Relaxed structures: Pm-3m ZrRu(110) on P213 RuSi(110)

2 cells of ZrRu(110) on 1 of RuSi(110), with [1-10] along [001]; the film is strained by +2.2% and +2.2% in the plane and −2.0% along its normal. The learned potential PET-MAD placed the film on the substrate, for up to three pairs of terminations. DFT then relaxed up to 6 Å on each side of the interface, with the rest of the substrate held and the rest of the film rigid, and the same atoms of each slab alone.

The strained slab of Pm-3m ZrRu(110) alone (10 Ru and 10 Zr atoms), relaxed in r2SCAN+rVV10:
20
Lattice="4.7012 0 0 0 6.6485 0 0 0 22.4" pbc="T T F"
Zr 2.71 1.021 6.686
Zr 2.712 4.346 6.685
Ru 0.28 2.683 6.874
Ru 0.282 6.007 6.874
Zr 0.343 1.02 8.935
Zr 0.344 4.344 8.935
Ru 2.688 2.682 8.951
Ru 2.688 6.006 8.95
Zr 2.691 1.022 11.203
Ru 0.341 2.685 11.203
Zr 2.691 4.347 11.203
Ru 0.341 6.009 11.203
Zr 0.341 1.024 13.495
Ru 2.689 2.683 13.484
Zr 0.341 4.349 13.495
Ru 2.689 6.007 13.484
Ru 0.338 2.685 15.529
Ru 0.338 6.009 15.529
Zr 2.689 1.024 15.743
Zr 2.689 4.348 15.743
